Relaxed structures: V3Ir5

In V3Ir5, every V atom was replaced by Nb, Ta or W. Each began in the structure of V3Ir5, and the atoms and the lattice relaxed within its symmetry.

V3Ir5 (Amm2), relaxed in optB86b-vdW (VASP):
{"group": "Amm2", "cell": {"a": 4.342, "b": 5.445, "c": 9.351}, "sites": [["Ir", "2b", 0.5, 0, 0.8349], ["Ir", "4d", 0, 0.2495, 0.2588], ["Ir", "4e", 0.5, 0.2498, 0.5804], ["V", "2a", 0, 0, 0.0008], ["V", "2a", 0, 0, 0.5045], ["V", "2b", 0.5, 0, 0.3315]]}

V3Ir5 (Amm2), relaxed in MS-PBEl (VASP):
{"group": "Amm2", "cell": {"a": 4.318, "b": 5.411, "c": 9.284}, "sites": [["Ir", "2b", 0.5, 0, 0.8346], ["Ir", "4d", 0, 0.2496, 0.7584], ["Ir", "4e", 0.5, 0.2498, 0.5809], ["V", "2a", 0, 0, 0.0013], ["V", "2a", 0, 0, 0.5058], ["V", "2b", 0.5, 0, 0.3297]]}

Nb3Ir5 (Amm2), relaxed in MS-PBEl (VASP):
{"group": "Amm2", "cell": {"a": 4.504, "b": 5.577, "c": 9.64}, "sites": [["Ir", "2b", 0.5, 0, 0.8318], ["Ir", "4d", 0, 0.2448, 0.7582], ["Ir", "4e", 0.5, 0.2498, 0.5827], ["Nb", "2a", 0, 0, 0.0019], ["Nb", "2a", 0, 0, 0.5106], ["Nb", "2b", 0.5, 0, 0.324]]}

Ta3Ir5 (Amm2), relaxed in PBEsol (our DFT code):
{"group": "Amm2", "cell": {"a": 4.512, "b": 5.586, "c": 9.626}, "sites": [["Ir", "2b", 0.5, 0, 0.8321], ["Ir", "4d", 0, 0.2455, 0.7593], ["Ir", "4e", 0.5, 0.2498, 0.5817], ["Ta", "2a", 0, 0, 0.0017], ["Ta", "2a", 0, 0, 0.5119], ["Ta", "2b", 0.5, 0, 0.3225]]}

Ta3Ir5 (Amm2), relaxed in MS-PBEl (VASP):
{"group": "Amm2", "cell": {"a": 4.512, "b": 5.58, "c": 9.622}, "sites": [["Ir", "2b", 0.5, 0, 0.8319], ["Ir", "4d", 0, 0.2451, 0.7592], ["Ir", "4e", 0.5, 0.2497, 0.5819], ["Ta", "2a", 0, 0, 0.0017], ["Ta", "2a", 0, 0, 0.5124], ["Ta", "2b", 0.5, 0, 0.3219]]}

W3Ir5 (Amm2), relaxed in PBEsol (our DFT code):
{"group": "Amm2", "cell": {"a": 4.402, "b": 5.492, "c": 9.597}, "sites": [["Ir", "2b", 0.5, 0, 0.8336], ["Ir", "4d", 0, 0.2473, 0.755], ["Ir", "4e", 0.5, 0.248, 0.0852], ["W", "2a", 0, 0, 0.5043], ["W", "2a", 0, 0, 0.9994], ["W", "2b", 0.5, 0, 0.3325]]}

W3Ir5 (Amm2), relaxed in optB86b-vdW (VASP):
{"group": "Amm2", "cell": {"a": 4.426, "b": 5.523, "c": 9.651}, "sites": [["Ir", "2b", 0.5, 0, 0.8338], ["Ir", "4d", 0, 0.2476, 0.755], ["Ir", "4e", 0.5, 0.2479, 0.085], ["W", "2a", 0, 0, 0.5041], ["W", "2a", 0, 0, 0.9993], ["W", "2b", 0.5, 0, 0.3328]]}

W3Ir5 (Amm2), relaxed in MS-PBEl (VASP):
{"group": "Amm2", "cell": {"a": 4.399, "b": 5.486, "c": 9.591}, "sites": [["Ir", "2b", 0.5, 0, 0.8332], ["Ir", "4d", 0, 0.2468, 0.7548], ["Ir", "4e", 0.5, 0.248, 0.0855], ["W", "2a", 0, 0, 0.5044], ["W", "2a", 0, 0, 0.9994], ["W", "2b", 0.5, 0, 0.3324]]}

W3Ir5 (Amm2), relaxed in HSE06 (our DFT code):
{"group": "Amm2", "cell": {"a": 4.393, "b": 5.483, "c": 9.622}, "sites": [["Ir", "2b", 0.5, 0, 0.834], ["Ir", "4d", 0, 0.2454, 0.7549], ["Ir", "4e", 0.5, 0.2463, 0.0854], ["W", "2a", 0, 0, 0.5042], ["W", "2a", 0, 0, 0.999], ["W", "2b", 0.5, 0, 0.3323]]}

W3Ir5 (Amm2), held on the lattice of V3Ir5, relaxed in r2SCAN (our DFT code):
{"group": "Amm2", "cell": {"a": 4.331, "b": 5.433, "c": 9.327}, "sites": [["Ir", "2b", 0.5, 0, 0.8335], ["Ir", "4d", 0, 0.2474, 0.7547], ["Ir", "4e", 0.5, 0.248, 0.085], ["W", "2a", 0, 0, 0.0003], ["W", "2a", 0, 0, 0.5043], ["W", "2b", 0.5, 0, 0.3327]]}

W3Ir5 (Amm2), held on the lattice of V3Ir5, relaxed in PBEsol (our DFT code):
{"group": "Amm2", "cell": {"a": 4.313, "b": 5.408, "c": 9.285}, "sites": [["Ir", "2b", 0.5, 0, 0.8335], ["Ir", "4d", 0, 0.2479, 0.7546], ["Ir", "4e", 0.5, 0.2484, 0.0849], ["W", "2a", 0, 0, 0.0005], ["W", "2a", 0, 0, 0.5044], ["W", "2b", 0.5, 0, 0.3327]]}

W3Ir5 (Amm2), held on the lattice of V3Ir5, relaxed in MS-PBEl (VASP):
{"group": "Amm2", "cell": {"a": 4.319, "b": 5.411, "c": 9.285}, "sites": [["Ir", "2b", 0.5, 0, 0.8332], ["Ir", "4d", 0, 0.2474, 0.7544], ["Ir", "4e", 0.5, 0.2484, 0.0851], ["W", "2a", 0, 0, 0.0006], ["W", "2a", 0, 0, 0.5044], ["W", "2b", 0.5, 0, 0.3327]]}
